Relaxed structures: I-43d Bi4Ge3O12(110) on Fm-3m Ar(110)

1 cell of Bi4Ge3O12(110) on 4 of Ar(110), with [1-11] along [1-1-1]; the film is strained by −1.1% and −1.1% in the plane and +0.8% along its normal. The learned potential PET-MAD placed the film on the substrate, for up to three pairs of terminations. DFT then relaxed up to 6 Å on each side of the interface, with the rest of the substrate held and the rest of the film rigid, and the same atoms of each slab alone.

The interface (40 Ar, 20 Bi, 15 Ge and 60 O atoms), relaxed in r2SCAN+rVV10:
135
Lattice="7.3206 5.1765 0 -7.3206 5.1765 0 0 0 51.2" pbc="T T F"
Ar -1.846 2.585 6.542
Ar 1.814 2.585 6.542
Ar -1.846 7.762 6.542
Ar 1.814 7.762 6.542
Ar -3.669 5.165 8.467
Ar -0.009 5.165 8.467
Ar 3.651 5.165 8.467
Ar -0.009 10.341 8.467
Ar -1.841 2.585 10.377
Ar 1.82 2.585 10.377
Ar -1.841 7.761 10.377
Ar 1.82 7.761 10.377
Ar 0 0 12.375
Ar -3.66 5.176 12.375
Ar 0 5.176 12.375
Ar 3.66 5.176 12.375
Ar -1.83 2.588 14.205
Ar 1.83 2.588 14.205
Ar -1.83 7.765 14.205
Ar 1.83 7.765 14.205
Ar 0 0 16.035
Ar -3.66 5.176 16.035
Ar 0 5.176 16.035
Ar 3.66 5.176 16.035
Ar -1.83 2.588 17.865
Ar 1.83 2.588 17.865
Ar -1.83 7.765 17.865
Ar 1.83 7.765 17.865
Ar -3.577 5.139 19.839
Ar 3.73 5.149 19.82
Ar 0.056 5.309 19.786
Ar 0.362 9.228 20.813
Ar 1.578 2.464 21.437
Ar -1.614 1.419 22.544
Ar -2.49 8.166 22.76
Ar 2.171 6.653 22.938
Ar -0.764 4.825 23.3
Ar -4.231 4.888 23.469
Ar 1.725 2.692 25.093
Ar 0.035 9.61 25.092
O -2.492 6.762 25.749
Bi -2.41 2.486 26.273
O 2.696 7.679 26.255
O -0.442 4.632 26.649
Ge -1.88 5.63 26.873
Bi 4.662 3.49 27.195
O -2.865 4.248 27.448
O -0.575 1.928 27.579
O 4.212 6.096 27.645
Ge 2.606 6.897 27.795
O 1.208 5.975 28.229
O -1.849 6.846 28.218
O -5.784 5.322 28.287
Bi 0.553 3.936 28.395
O -1.005 9.371 28.404
Ge -0.116 0.554 28.588
O 3.301 3.554 28.876
O 2.731 7.817 29.296
Bi -4.168 4.755 29.534
Bi -0.306 7.382 29.704
O -0.614 5.099 29.967
O -0.458 1.11 30.234
Ge 3.552 2.974 30.528
O -4.902 6.855 30.741
Bi 4.43 6.439 30.833
O -2.168 7.509 30.854
O -2.524 3.382 31.057
O -5.583 4.288 31.208
Ge -1.076 4.249 31.465
O 3.409 4.27 31.701
O 0.376 3.379 31.856
Bi 0.771 1.243 32.065
O 0.148 7.399 32.099
O 2.838 6.856 32.268
Ge 1.692 8.17 32.386
O 5.637 6.312 32.669
O -1.45 5.159 32.913
Bi 1.988 4.71 33.318
Bi -1.674 7.298 33.306
O 2.211 2.572 33.712
O 1.98 8.9 33.957
Ge 5.35 5.58 34.239
O -0.824 9.444 34.357
O 3.806 4.809 34.529
Bi -2.889 3.833 34.561
O -3.282 5.968 34.767
O -0.256 6.861 34.926
Ge -4.721 6.87 35.18
O -1.857 1.687 35.428
O -6.158 5.963 35.59
O 1.402 4.835 35.83
Bi 0.765 9.007 35.795
O -1.293 4.258 36
Ge -0.152 5.58 36.118
O -4.094 3.725 36.4
O 3.005 2.576 36.641
Bi 3.221 4.715 37.037
Bi -0.443 2.128 37.05
O 6.665 5.162 37.446
O -0.432 6.313 37.687
Ge -3.815 2.99 37.969
O 2.366 6.845 38.088
O -2.262 2.241 38.255
Bi -2.894 6.416 38.291
O -2.501 8.551 38.498
O 1.808 4.278 38.662
Ge -1.062 9.456 38.907
O -3.868 4.294 39.137
O 0.374 8.569 39.325
O 0.044 2.351 39.508
Bi 0.761 6.448 39.531
O -4.554 6.851 39.608
Ge 1.648 2.983 39.83
O -1.653 6.265 40.13
O 5.791 5.123 40.398
Bi -1.83 2.224 40.663
Bi -5.287 4.769 40.818
O 2.478 7.835 41.06
O 1.896 3.559 41.485
Ge -2.015 5.738 41.783
Bi 4.644 3.946 41.995
O -1.143 4.199 41.998
O -3.672 5.348 42.055
O 4.005 6.004 42.134
O -0.291 1.681 42.161
Ge 2.601 6.912 42.557
O 0.99 6.118 42.706
O -1.568 7.121 42.789
O 0.734 9.431 42.913
Bi 0.537 3.477 43.171
Ge -0.241 0.46 43.502
O 5.64 4.647 43.743
Bi 0.304 7.67 44.091
O 2.497 7.682 44.102
O 0.406 1.591 44.611

The strained slab of I-43d Bi4Ge3O12(110) alone (20 Bi, 15 Ge and 60 O atoms), relaxed in r2SCAN+rVV10:
95
Lattice="7.3206 5.1765 0 -7.3206 5.1765 0 0 0 32" pbc="T T F"
O -2.519 6.754 6.581
Bi -2.412 2.477 7.103
O 2.703 7.667 7.085
O -0.437 4.632 7.46
Ge -1.88 5.622 7.691
Bi 4.667 3.473 8.012
O -2.851 4.236 8.281
O -0.56 1.923 8.391
O 4.221 6.1 8.488
Ge 2.609 6.894 8.627
O -1.838 6.841 9.034
O -5.771 5.329 9.115
O 1.21 5.97 9.056
Bi 0.549 3.932 9.212
O -0.983 9.362 9.194
Ge -0.106 0.549 9.402
O 3.311 3.547 9.693
O 2.722 7.818 10.125
Bi -4.162 4.754 10.36
Bi -0.297 7.378 10.523
O -0.613 5.097 10.787
O -0.458 1.096 11.05
Ge 3.556 2.971 11.347
O -4.899 6.854 11.561
Bi 4.435 6.434 11.652
O -2.163 7.506 11.671
O -2.517 3.376 11.875
O -5.578 4.289 12.033
Ge -1.072 4.246 12.285
O 3.413 4.266 12.521
O 0.38 3.375 12.676
Bi 0.775 1.24 12.885
O 0.152 7.396 12.919
O 2.842 6.853 13.088
Ge 1.696 8.167 13.206
O 5.641 6.309 13.489
O -1.446 5.156 13.733
Bi 1.991 4.707 14.138
Bi -1.67 7.295 14.126
O 2.215 2.568 14.532
O 1.984 8.896 14.777
Ge 5.354 5.577 15.059
O -0.82 9.441 15.177
O 3.81 4.806 15.349
Bi -2.885 3.829 15.381
O -3.278 5.965 15.587
O -0.252 6.857 15.746
Ge -4.717 6.866 16
O -1.853 1.684 16.248
O -6.154 5.96 16.41
O 1.406 4.832 16.65
Bi 0.769 9.003 16.615
O -1.289 4.255 16.819
Ge -0.148 5.576 16.938
O -4.09 3.721 17.22
O 3.009 2.572 17.461
Bi -0.439 2.124 17.87
Bi 3.225 4.712 17.857
O 6.669 5.159 18.266
O -0.428 6.31 18.507
Ge -3.811 2.987 18.789
O 2.37 6.841 18.908
O -2.258 2.238 19.075
Bi -2.89 6.413 19.111
O -2.497 8.547 19.318
O 1.812 4.275 19.482
Ge -1.058 9.453 19.727
O -3.864 4.291 19.956
O 0.378 8.566 20.145
O 0.048 2.347 20.328
Bi 0.765 6.444 20.351
O -4.55 6.848 20.427
Ge 1.652 2.979 20.65
O -1.649 6.262 20.95
O 5.795 5.12 21.218
Bi -1.826 2.221 21.483
Bi -5.283 4.766 21.638
O 2.482 7.831 21.88
O 1.9 3.556 22.305
Ge -2.011 5.735 22.603
Bi 4.648 3.942 22.815
O -1.139 4.196 22.818
O -3.668 5.345 22.875
O -0.287 1.678 22.981
O 4.009 6.001 22.954
Ge 2.605 6.908 23.377
O 0.994 6.115 23.525
O -1.564 7.118 23.609
O 0.739 9.428 23.732
Bi 0.541 3.473 23.991
Ge -0.237 0.457 24.322
O 5.644 4.644 24.563
Bi 0.308 7.666 24.911
O 2.501 7.678 24.922
O 0.41 1.587 25.43

The interface (40 Ar, 20 Bi, 15 Ge and 60 O atoms), relaxed in r2SCAN+rVV10:
135
Lattice="7.3206 5.1765 0 -7.3206 5.1765 0 0 0 50.4" pbc="T T F"
Ar -1.846 2.585 6.629
Ar 1.814 2.585 6.629
Ar -1.846 7.762 6.629
Ar 1.814 7.762 6.629
Ar -3.669 5.165 8.554
Ar -0.009 5.165 8.554
Ar 3.651 5.165 8.554
Ar -0.009 10.341 8.554
Ar -1.841 2.585 10.465
Ar 1.82 2.585 10.465
Ar -1.841 7.761 10.465
Ar 1.82 7.761 10.465
Ar 0 0 12.462
Ar -3.66 5.176 12.462
Ar 0 5.176 12.462
Ar 3.66 5.176 12.462
Ar -1.83 2.588 14.292
Ar 1.83 2.588 14.292
Ar -1.83 7.765 14.292
Ar 1.83 7.765 14.292
Ar 0 0 16.122
Ar -3.66 5.176 16.122
Ar 0 5.176 16.122
Ar 3.66 5.176 16.122
Ar -1.83 2.588 17.952
Ar 1.83 2.588 17.952
Ar -1.83 7.765 17.952
Ar 1.83 7.765 17.952
Ar -7.219 5.241 19.791
Ar 0.079 5.104 19.874
Ar -3.601 4.589 20.334
Ar 3.705 5.72 20.322
Ar 2.633 2.558 21.54
Ar -1.088 2.516 22.118
Ar -0.354 7.825 22.136
Ar 2.951 7.799 23.463
Ar -2.577 5.619 23.8
Ar 4.624 4.6 23.875
Ar 1.052 4.791 23.931
Ar -6.154 5.757 24.184
Bi -1.305 2.907 26.262
O -0.679 6.696 26.281
O 5.889 6.016 26.517
O -3.696 7.47 26.463
O -3.273 3.905 26.831
Bi 1.29 7.243 26.925
O 0.812 2.714 27.122
Ge 2.433 3.262 27.133
O 0.859 9.307 27.106
O 2.544 4.893 27.625
Ge 6.732 4.938 27.623
Bi -2.031 6.853 27.824
O -1.824 8.964 28.14
O -1.55 2.991 28.394
Ge -3.285 3.486 28.535
O 0.203 6.852 28.779
O 2.915 7.355 28.8
O -0.155 0.579 29.138
Bi 3.803 5.262 29.44
Bi 0.24 2.682 29.638
O 3.288 3.075 29.687
O -3.504 4.543 29.912
Ge 0.453 6.146 30.358
O -0.693 4.845 30.538
Bi -6.028 4.397 30.639
O 1.976 5.337 30.63
O 1.643 1.342 31.039
O -1.357 2.296 31.041
Ge 3.131 2.258 31.244
O 0.29 7.447 31.509
O -2.743 6.556 31.664
Bi -2.348 4.421 31.873
O 4.35 5.4 31.907
O -0.281 10.034 32.077
Ge 5.894 6.171 32.195
O -4.803 4.313 32.477
O 2.752 3.16 32.721
Bi 2.527 5.299 33.114
Bi -1.132 7.888 33.127
O -0.908 5.749 33.521
O -1.139 1.724 33.766
Ge 2.231 8.758 34.048
O 3.377 7.445 34.165
O 0.687 7.987 34.337
Bi 1.313 1.833 34.369
O 0.92 3.969 34.576
O 3.946 4.861 34.734
Ge -0.519 4.87 34.988
O -4.976 4.864 35.236
O -1.957 3.964 35.398
Bi -2.354 1.831 35.603
O -1.718 8.012 35.638
O 2.909 2.259 35.808
Ge 4.049 3.58 35.927
O 0.108 1.726 36.208
O -0.114 5.753 36.449
Bi 0.102 7.893 36.845
Bi -3.562 5.305 36.859
O -3.775 3.163 37.255
O 3.769 4.314 37.496
Ge 0.386 0.991 37.777
O 6.567 4.845 37.897
Bi 1.307 4.417 38.1
O -5.382 5.419 38.064
O 1.7 6.551 38.307
O -1.311 7.455 38.47
Ge 3.139 7.457 38.716
O 0.292 2.292 38.932
O 4.621 6.527 38.961
Bi 4.987 4.397 39.344
O -3.002 5.371 39.357
O -0.341 4.848 39.463
Ge -1.472 6.165 39.631
O 2.474 4.53 40.059
O -4.375 3.11 40.246
Bi -1.292 2.679 40.354
Bi -4.835 5.274 40.55
O 6.408 5.749 40.896
O -1.211 6.918 41.191
O -3.94 7.373 41.226
Ge 2.251 3.496 41.449
O 0.518 2.969 41.586
O 0.839 9.02 41.924
Bi 1.044 6.881 42.144
O -3.572 4.889 42.367
Ge 6.897 4.97 42.423
O -1.849 2.726 42.874
Ge -3.457 3.291 42.939
O 5.49 4.119 42.974
O 2.201 3.995 43.124
Bi -2.27 7.234 43.078
O 0.379 0.902 43.532
O 2.68 7.468 43.563
Bi 0.247 2.987 43.718
O -0.322 6.589 43.664

The strained slab of I-43d Bi4Ge3O12(110) alone (20 Bi, 15 Ge and 60 O atoms), relaxed in r2SCAN+rVV10:
95
Lattice="7.3206 5.1765 0 -7.3206 5.1765 0 0 0 30.72" pbc="T T F"
Bi -1.287 2.941 6.64
O -0.69 6.579 6.685
O 5.898 6.04 6.844
O -3.702 7.434 6.853
O -3.242 3.956 7.219
Bi 1.262 7.218 7.284
O 0.815 9.279 7.385
O 0.818 2.72 7.495
Ge 2.446 3.249 7.522
Ge 6.722 4.938 7.946
O 2.552 4.883 8
Bi -2.043 6.839 8.218
O -1.843 8.972 8.459
O -1.549 2.96 8.77
Ge -3.278 3.481 8.905
O 2.922 7.346 9.141
O 0.207 6.895 9.165
O -0.129 0.557 9.468
Bi 3.812 5.261 9.804
Bi 0.247 2.659 10.001
O 3.3 3.068 10.059
O -3.5 4.521 10.294
Ge 0.457 6.14 10.723
O -0.695 4.841 10.888
Bi -6.019 4.379 11.009
O 1.982 5.332 10.99
O 1.655 1.327 11.4
O -1.345 2.279 11.408
Ge 3.14 2.247 11.615
O 0.3 7.434 11.881
O -2.733 6.543 12.037
Bi -2.338 4.408 12.245
O 4.36 5.387 12.279
O -0.271 10.021 12.449
Ge 5.904 6.159 12.567
O -4.793 4.3 12.849
O 2.762 3.148 13.093
Bi 2.537 5.286 13.487
Bi -1.122 7.875 13.499
O -0.898 5.737 13.893
O -1.129 1.712 14.138
Ge 2.241 8.745 14.42
O 3.387 7.433 14.537
Bi 1.323 1.821 14.741
O 0.697 7.974 14.709
O 0.929 3.957 14.948
O 3.956 4.849 15.106
Ge -0.509 4.858 15.36
O -4.966 4.852 15.609
O -1.947 3.952 15.771
Bi -2.344 1.819 15.976
O -1.708 8 16.011
O 2.919 2.246 16.18
Ge 4.059 3.568 16.299
O 0.118 1.713 16.58
O -0.104 5.741 16.822
Bi -3.552 5.292 17.231
Bi 0.112 7.88 17.218
O -3.765 3.151 17.627
O 3.779 4.302 17.868
Ge 0.396 0.979 18.149
O 6.577 4.833 18.269
O -5.372 5.406 18.436
Bi 1.317 4.405 18.472
O 1.71 6.539 18.679
O -1.301 7.443 18.842
Ge 3.149 7.445 19.088
O 0.302 2.279 19.304
O 4.631 6.515 19.334
Bi 4.997 4.385 19.716
O -2.992 5.359 19.73
O -0.331 4.835 19.835
Ge -1.462 6.152 20.003
O 2.484 4.517 20.431
O -4.365 3.098 20.618
Bi -1.282 2.666 20.726
Bi -4.825 5.261 20.922
O 6.418 5.736 21.268
O -1.201 6.905 21.563
O -3.93 7.361 21.598
Ge 2.26 3.484 21.821
O 0.528 2.957 21.958
O 0.849 9.008 22.296
Bi 1.054 6.868 22.516
O -3.562 4.877 22.739
Ge 6.907 4.958 22.795
O -1.839 2.714 23.246
Ge -3.447 3.279 23.311
O 5.5 4.107 23.346
O 2.211 3.983 23.496
Bi -2.26 7.221 23.45
O 0.389 0.89 23.904
O 2.69 7.455 23.935
O -0.312 6.577 24.036
Bi 0.257 2.974 24.09
